Relaxed structures from a DFT study of an O vacancy near the interface of HfO2/SiO2 on Si(001)

They can include metastable forms and reference structures, such as a clean host or a free molecule. Learned potentials proposed many of the starting structures, and made any amorphous part.

A periodic cell (H4Hf33O129Si122, charge -1, net moment 1 μB), relaxed in HSE06:
288
Lattice="10.8885 0 0 0 10.8885 0 1.0762 -0.3654 37.9438" pbc="T T T"
O 8.412 8.156 0.205
Si 4.634 4.368 0.345
Si 9.575 9.364 0.289
Si 0.678 0.777 0.392
Si 2.022 7.051 0.401
Si 7.279 7.035 0.498
Si 4.099 9.409 0.46
Si 7.538 1.782 0.613
Si 9.214 3.537 0.651
Si 2.775 0.135 1.528
Si 0.267 8.163 1.569
Si 5.697 2.758 1.691
Si 3.032 5.413 1.71
Si 5.651 8.193 1.745
Si 8.486 -0.012 1.754
Si 0.135 2.594 1.795
Si 8.335 5.384 1.785
Si 4.249 1.353 2.947
Si 1.555 4.054 2.995
Si 9.814 6.779 2.992
Si 1.57 9.564 2.984
Si 4.336 6.795 3.113
Si 7.024 9.561 3.071
Si 9.742 1.305 3.236
Si 6.953 4.111 3.166
Si 5.613 0.019 4.376
Si 2.935 2.715 4.359
Si 0.234 5.428 4.388
Si 8.415 8.146 4.362
Si 2.917 8.192 4.377
Si 8.333 2.707 4.479
Si 5.642 5.464 4.521
Si 0.251 10.829 4.481
Si 1.568 6.811 5.741
Si 6.959 1.347 5.787
Si 1.607 1.357 5.777
Si 4.251 4.067 5.784
Si 9.747 4.084 5.774
Si 7.062 6.825 5.796
Si 4.286 9.534 5.763
Si 9.742 9.482 5.785
Si 8.362 -0.017 7.098
Si 0.222 2.714 7.124
Si 5.623 2.717 7.135
Si 2.912 5.46 7.113
Si 0.209 8.128 7.137
Si 5.668 8.182 7.127
Si 2.946 0.005 7.153
Si 8.397 5.439 7.153
Si 9.717 1.347 8.46
Si 4.304 1.368 8.52
Si 1.566 4.106 8.479
Si 6.999 4.068 8.482
Si 4.295 6.797 8.473
Si 9.745 6.797 8.526
Si 1.567 9.505 8.478
Si 7.031 9.537 8.493
Si 11.055 -0.04 9.807
Si 8.347 2.693 9.836
Si 2.95 2.776 9.83
Si 5.648 5.433 9.842
Si 2.952 8.167 9.84
Si 5.693 0.014 9.856
Si 11.1 5.431 9.87
Si 8.369 8.168 9.865
Si 1.556 1.364 11.056
Si 9.684 4.072 11.178
Si 1.586 6.81 11.203
Si 6.986 6.805 11.204
Si 4.353 9.524 11.183
Si 7.027 1.348 11.274
Si 4.317 4.096 11.258
Si 9.707 9.527 11.253
Si 2.966 0.076 12.385
Si 11.057 2.641 12.415
Si 5.676 2.72 12.641
Si 2.967 5.507 12.591
Si 8.338 5.452 12.553
Si 5.68 8.17 12.615
Si 11.11 8.164 12.562
Si 8.329 -0.05 12.681
Si 1.528 4.029 13.688
Si 1.669 9.598 13.732
Si 4.277 1.304 13.914
Si 9.782 1.314 13.914
Si 9.729 6.806 13.913
Si 7.012 4.115 14.007
Si 4.255 6.91 14.037
Si 7.003 9.468 14.136
Si 2.62 2.51 15.047
Si 10.931 5.168 15.044
Si 0.56 0.179 15.144
Si 8.722 2.961 15.167
Si 3.282 8.769 15.203
Si 5.096 10.39 15.214
Si 5.857 5.76 15.296
Si 8.241 7.838 15.446
O 1.565 1.385 15.59
O 9.837 4.075 15.655
O 7.062 6.758 15.759
H 0.824 5.787 16.136
O 3.038 3.324 16.394
O 8.168 2.196 16.505
H 5.37 -0.072 16.617
O 11.209 10.252 16.554
O 5.127 5.395 16.71
O 2.502 8.663 16.68
O 8.912 8.095 16.938
Si 1.294 9.37 17.52
Si 2.58 3.388 17.939
O 6.468 3.54 17.909
Si 7.86 2.722 17.998
O 10.039 5.929 17.994
O 1.064 3.993 18.079
Si 5.31 4.645 18.115
Si 9.794 7.519 18.18
O 11.231 8.257 18.209
O 9.217 3.49 18.485
O 2.657 1.91 18.565
O 3.82 4.21 18.616
Si 10.496 4.507 18.639
O 1.964 10.268 18.69
O 7.471 1.507 18.966
O 5.933 5.568 19.294
Si 2.057 0.769 19.517
O 9.025 7.767 19.619
O 11.442 1.272 19.891
O 6.657 10.09 19.981
O 10.704 4.74 20.214
Si 7.527 0.558 20.256
O 9.118 0.264 20.462
Si 6.37 5.198 20.809
O 2.921 0.609 20.867
Si 10.384 1.041 21.062
O 7.809 4.545 21.097
Si 9.194 7.999 21.217
Hf 5.988 8.811 21.303
O 5.263 4.178 21.447
O 6.364 6.672 21.504
O 7.061 1.224 21.642
O 10.35 8.957 21.623
O 3.237 5.782 21.678
Hf 9.705 4.478 21.827
O 10.028 2.426 21.902
O 4.142 8.249 21.878
O 7.846 8.568 22.034
O 9.307 6.586 22.063
O 2.84 3.171 22.183
Si 3.874 4.392 22.205
O 1.549 7.725 22.16
O 11.039 0.294 22.342
Si 3.01 7.212 22.379
O 5.409 10.274 22.584
Hf 3.126 1.057 22.781
Hf 0.69 9.254 23.139
O 11.267 4.82 23.156
Hf 7.571 6.652 23.326
O 2.588 9.979 23.286
Hf 6.571 0.867 23.533
O 4.882 1.954 23.579
O 1.576 1.838 23.728
O 6.461 5.03 23.83
O 3.828 4.625 23.858
O 8.845 4.886 23.95
Hf 10.428 1.563 23.959
O 8.398 2.004 24.007
O 3.344 7.236 24.05
O 5.873 7.63 24.045
Hf 4.436 9.217 24.136
Hf 1.833 3.848 24.188
Hf 10.415 6.052 24.738
O 11.454 7.847 24.669
O 10.629 10.63 24.739
O 8.718 7.458 24.784
O 6.212 10.176 24.902
Hf 7.489 3.629 25.023
Hf 5.035 5.939 24.997
O 3.705 0.348 25.071
O 10.996 3.081 25.267
O 6.567 1.698 25.532
O 1.367 5.504 25.462
Hf 4.529 2.205 25.717
O 2.707 3.023 25.899
O 5.575 4.026 25.931
Hf 2.151 7.333 26.021
O 3.702 8.793 26.033
O 6.689 6.287 26.332
O 3.748 6.042 26.514
O 8.598 9.787 26.527
O 9.776 6.016 26.61
Hf 6.814 -0.224 26.768
Hf 8.293 7.6 26.789
Hf 10.518 10.446 26.799
O 1.45 0.788 26.856
O 7.976 3.774 26.917
O 1.274 9.137 26.878
Hf 3.011 10.487 26.922
O 9.92 1.473 27.052
Hf 0.93 2.725 27.177
O 4.69 0.91 27.349
O 6.496 8.842 27.566
Hf 6.504 4.938 27.905
O 9.966 7.951 28.024
O 1.947 6.923 28.074
O 7.255 1.163 28.188
O 10.378 3.934 28.201
O 2.236 3.803 28.326
Hf 8.867 2.518 28.394
O 4.906 3.698 28.468
Hf 3.374 5.483 28.509
O 8.013 6.199 28.549
Hf 9.946 5.873 28.76
O 5.214 6.414 28.853
O 2.766 9.742 28.881
O 10.613 10.344 28.87
Hf 0.823 8.524 28.984
Hf 5.595 1.907 29.222
O 0.911 1.887 29.346
O 7.291 3.485 29.421
Hf 5.766 8.354 29.402
O 5.41 10.511 29.656
O 3.726 1.533 29.89
O 11.069 6.941 30.104
Hf 2.344 2.983 30.214
O 9.266 1.891 30.273
O 2.898 5.105 30.387
O 7.377 8.241 30.381
Hf 3.613 10.391 30.53
Hf 10.885 0.499 30.587
O 9.533 4.675 30.745
O 4.41 8.505 30.894
O 0.88 9.369 30.884
O 5.837 2.525 31.262
Hf 7.921 3.258 31.425
O 1.939 0.859 31.572
O 1.043 3.695 31.661
Si 10.568 4.512 31.966
Si 7.717 8.417 31.95
O 3.488 3.388 32.084
O 7.061 4.929 32.113
O 9.174 7.846 32.185
Hf 11.163 7.878 32.16
O 9.875 0.118 32.277
O 2.398 7.217 32.254
O 7.475 9.957 32.342
Si 4.812 2.601 32.538
Hf 2.505 5.193 32.483
O 7.8 1.707 32.623
O 11.239 5.82 32.616
O 3.182 9.846 32.682
O 4.237 1.105 32.845
O 6.507 7.6 32.756
Si 8.412 0.26 32.945
Si 2.719 0.483 32.976
O 4.729 5.968 32.959
Hf 4.047 7.965 32.973
O 9.735 3.613 33.062
Si 6.376 5.957 33.118
O 5.38 3.275 33.902
O 11.191 8.737 33.925
O 1.878 0.818 34.26
O 2.449 5.233 34.431
O 7.177 5.868 34.528
O 8.274 0.088 34.562
Si 9.962 3.457 34.737
O 3.41 7.645 34.815
O 11.489 2.913 35.036
O 8.762 2.53 35.246
O 9.263 7.491 35.199
O 9.619 4.933 35.268
O 3.458 2.457 35.412
Si 5.073 2.732 35.436
Si 10.751 8.168 35.372
O 6.197 1.541 35.541
Si 1.895 1.935 35.456
Si 8.492 6.1 35.478
Si 2.44 6.484 35.46
Si 7.816 1.249 35.593
O 11.818 7.002 35.705
O 10.803 9.247 36.587
O 5.352 3.712 36.686
O 1.708 1.227 36.85
O 2.864 5.93 36.916
O 7.902 6.069 36.976
O 8.174 0.811 37.084
H 10.705 3.571 37.231
H 5.843 9.578 37.182
O 4.129 7.875 37.92

A periodic cell (H4Hf33O129Si122, charge -2), relaxed in HSE06:
288
Lattice="10.8885 0 0 0 10.8885 0 1.0762 -0.3654 37.9438" pbc="T T T"
O 3.013 8.223 0
O 8.379 8.14 0.21
Si 4.883 4.612 0.286
Si 9.538 9.334 0.304
Si 0.672 0.79 0.405
Si 2.026 6.997 0.442
Si 7.223 7.009 0.478
Si 4.062 9.391 0.483
Si 7.467 1.786 0.656
Si 9.164 3.517 0.671
Si 2.75 0.127 1.556
Si 0.245 8.127 1.576
Si 5.593 2.794 1.656
Si 3.079 5.321 1.677
Si 5.622 8.165 1.748
Si 0.107 2.597 1.808
Si 8.277 5.376 1.775
Si 8.45 10.866 1.755
Si 4.24 1.348 2.953
Si 1.54 4.064 2.987
Si 9.773 6.753 2.992
Si 1.538 9.543 2.989
Si 6.905 4.078 3.148
Si 4.291 6.763 3.101
Si 6.99 9.543 3.071
Si 9.714 1.291 3.235
Si 5.58 0 4.38
Si 2.901 2.701 4.353
Si 0.202 5.409 4.386
Si 8.383 8.129 4.362
Si 2.893 8.17 4.376
Si 8.299 2.698 4.472
Si 5.614 5.448 4.511
Si 0.221 10.814 4.482
Si 1.537 6.794 5.738
Si 1.58 1.344 5.775
Si 6.931 1.331 5.782
Si 4.222 4.052 5.777
Si 9.716 4.069 5.774
Si 7.031 6.805 5.795
Si 4.26 9.513 5.766
Si 9.711 9.465 5.785
Si 8.334 -0.03 7.097
Si 5.596 2.704 7.131
Si 11.082 2.7 7.123
Si 2.885 5.445 7.11
Si 11.071 8.114 7.135
Si 5.641 8.162 7.13
Si 2.921 -0.01 7.151
Si 8.368 5.425 7.154
Si 9.691 1.333 8.459
Si 4.28 1.355 8.518
Si 1.541 4.091 8.477
Si 6.971 4.054 8.481
Si 4.269 6.779 8.474
Si 9.719 6.783 8.525
Si 1.541 9.491 8.477
Si 7.005 9.522 8.493
Si 11.031 -0.052 9.807
Si 8.323 2.681 9.835
Si 2.927 2.763 9.83
Si 5.622 5.418 9.842
Si 2.929 8.154 9.84
Si 5.67 0.002 9.855
Si 11.077 5.419 9.87
Si 8.345 8.155 9.865
Si 1.534 1.351 11.056
Si 9.662 4.06 11.178
Si 1.564 6.799 11.205
Si 6.962 6.792 11.202
Si 4.33 9.512 11.184
Si 7.005 1.336 11.274
Si 4.294 4.083 11.26
Si 9.684 9.515 11.253
Si 2.944 0.064 12.386
Si 11.038 2.63 12.415
Si 5.656 2.709 12.642
Si 8.317 5.442 12.552
Si 2.947 5.496 12.592
Si 5.66 8.159 12.616
Si 11.09 8.155 12.564
Si 8.311 -0.06 12.682
Si 1.509 4.019 13.691
Si 1.649 9.588 13.738
Si 4.258 1.292 13.914
Si 9.764 1.305 13.917
Si 9.71 6.795 13.912
Si 6.994 4.104 14.007
Si 4.238 6.899 14.039
Si 6.985 9.458 14.136
Si 2.605 2.5 15.047
Si 10.912 5.16 15.044
Si 0.545 0.175 15.149
Si 8.707 2.956 15.166
Si 3.267 8.759 15.203
Si 5.079 10.379 15.214
Si 5.845 5.752 15.296
Si 8.225 7.828 15.444
O 1.55 1.381 15.603
O 9.819 4.069 15.665
O 7.048 6.749 15.771
H 0.804 5.782 16.137
O 3.034 3.314 16.396
O 8.156 2.194 16.511
H 5.349 -0.086 16.62
O 11.198 10.252 16.567
O 5.119 5.385 16.716
O 2.493 8.658 16.689
O 8.902 8.086 16.941
Si 1.286 9.367 17.524
Si 2.579 3.381 17.939
O 6.467 3.539 17.932
Si 7.859 2.72 18.003
O 10.034 5.925 18.004
O 1.063 3.986 18.083
Si 5.306 4.643 18.121
Si 9.786 7.516 18.179
O 11.223 8.254 18.216
O 9.218 3.483 18.494
O 2.658 1.905 18.571
O 3.817 4.204 18.623
Si 10.496 4.502 18.64
O 1.957 10.262 18.701
O 7.474 1.501 18.97
O 5.926 5.573 19.299
Si 2.058 0.764 19.522
O 9.021 7.768 19.623
O 11.445 1.273 19.901
O 6.664 10.088 19.988
O 10.709 4.736 20.216
Si 7.532 0.558 20.26
O 9.123 0.265 20.47
Si 6.378 5.202 20.809
O 2.924 0.607 20.873
Si 10.387 1.043 21.07
O 7.818 4.548 21.094
Si 9.201 8.002 21.217
Hf 5.997 8.811 21.311
O 5.274 4.181 21.452
O 6.377 6.676 21.505
O 7.067 1.226 21.645
O 10.362 8.956 21.62
O 3.247 5.784 21.679
Hf 9.713 4.479 21.83
O 10.034 2.429 21.909
O 4.148 8.251 21.866
O 7.858 8.572 22.041
O 9.316 6.588 22.064
O 2.852 3.172 22.186
Si 3.884 4.395 22.209
O 1.557 7.724 22.164
O 11.038 0.293 22.351
Si 3.019 7.216 22.378
O 5.412 10.28 22.587
Hf 3.139 1.058 22.785
Hf 0.698 9.256 23.142
O 11.277 4.822 23.156
Hf 7.585 6.658 23.33
O 2.595 9.978 23.288
Hf 6.581 0.87 23.537
O 4.895 1.961 23.58
O 1.586 1.838 23.727
O 6.474 5.037 23.827
O 3.839 4.632 23.859
Hf 10.439 1.563 23.971
O 8.409 2.006 24.009
O 8.857 4.891 23.952
O 3.358 7.243 24.048
O 5.885 7.638 24.041
Hf 4.445 9.225 24.142
Hf 1.843 3.85 24.19
Hf 10.428 6.055 24.742
O 11.466 7.85 24.671
O 10.642 10.629 24.745
O 8.733 7.464 24.786
O 6.226 10.18 24.903
Hf 7.499 3.633 25.023
Hf 5.049 5.944 24.998
O 3.719 0.35 25.065
O 11.012 3.085 25.27
O 6.58 1.703 25.532
O 1.383 5.508 25.46
Hf 4.543 2.208 25.719
O 2.721 3.025 25.897
O 5.586 4.029 25.926
Hf 2.165 7.337 26.024
O 3.717 8.797 26.036
O 6.706 6.291 26.328
O 3.763 6.048 26.51
O 8.61 9.794 26.531
O 9.795 6.024 26.612
Hf 6.823 -0.217 26.773
Hf 8.31 7.607 26.795
Hf 10.53 10.447 26.809
O 1.465 0.792 26.854
O 7.993 3.783 26.91
O 1.291 9.142 26.879
Hf 3.024 10.49 26.929
O 9.935 1.477 27.048
Hf 0.95 2.729 27.188
O 4.707 0.909 27.342
O 6.505 8.848 27.563
Hf 6.526 4.946 27.912
O 9.984 7.964 28.022
O 1.972 6.934 28.072
O 7.273 1.172 28.185
O 10.396 3.942 28.196
O 2.257 3.814 28.322
Hf 8.885 2.524 28.393
O 4.928 3.709 28.466
Hf 3.397 5.492 28.512
O 8.033 6.213 28.548
Hf 9.967 5.88 28.77
O 5.237 6.424 28.85
O 2.785 9.757 28.884
O 10.632 10.354 28.874
Hf 0.844 8.533 28.99
Hf 5.616 1.915 29.231
O 0.933 1.897 29.341
O 7.318 3.498 29.412
Hf 5.782 8.368 29.407
O 5.431 10.529 29.656
O 3.742 1.544 29.877
O 11.096 6.949 30.096
Hf 2.365 2.998 30.218
O 9.29 1.903 30.265
O 2.916 5.119 30.381
O 7.404 8.272 30.368
Hf 3.634 10.407 30.54
Hf 10.91 0.51 30.596
O 9.565 4.691 30.735
O 4.425 8.521 30.889
O 0.903 9.38 30.884
O 5.861 2.533 31.249
Hf 7.95 3.272 31.426
O 1.96 0.871 31.572
O 1.066 3.706 31.661
Si 7.744 8.438 31.941
Si 10.593 4.526 31.967
O 3.516 3.399 32.068
O 7.067 4.952 32.05
O 9.204 7.868 32.161
Hf 11.194 7.896 32.179
O 9.895 0.139 32.276
O 2.424 7.232 32.26
O 7.502 9.974 32.342
Si 4.84 2.614 32.535
Hf 2.537 5.206 32.494
O 7.82 1.72 32.611
O 11.265 5.835 32.61
O 6.526 7.616 32.728
O 3.202 9.859 32.682
O 4.264 1.112 32.813
O 4.751 5.983 32.936
Si 8.433 0.278 32.955
Si 2.745 0.499 32.982
Hf 4.07 7.979 32.99
O 9.752 3.626 33.051
Si 6.4 5.968 33.083
O 5.413 3.3 33.879
O 11.232 8.789 33.918
O 1.916 0.842 34.267
O 2.481 5.251 34.427
O 7.235 5.87 34.461
O 8.293 0.112 34.565
Si 9.995 3.469 34.742
O 3.45 7.644 34.821
O 11.525 2.933 35.023
O 9.307 7.512 35.109
O 8.792 2.542 35.235
O 9.662 4.956 35.243
O 3.495 2.499 35.386
Si 5.117 2.794 35.448
Si 8.536 6.129 35.429
Si 10.777 8.198 35.361
O 6.218 1.571 35.514
Si 1.942 1.966 35.467
Si 2.466 6.491 35.477
Si 7.83 1.273 35.605
O 11.846 7.028 35.664
O 5.421 3.79 36.646
O 10.793 9.24 36.597
O 1.758 1.259 36.857
O 2.849 5.92 36.926
O 7.927 6.149 36.896
O 8.176 0.828 37.091
H 10.648 3.52 37.237
H 5.795 9.562 37.197
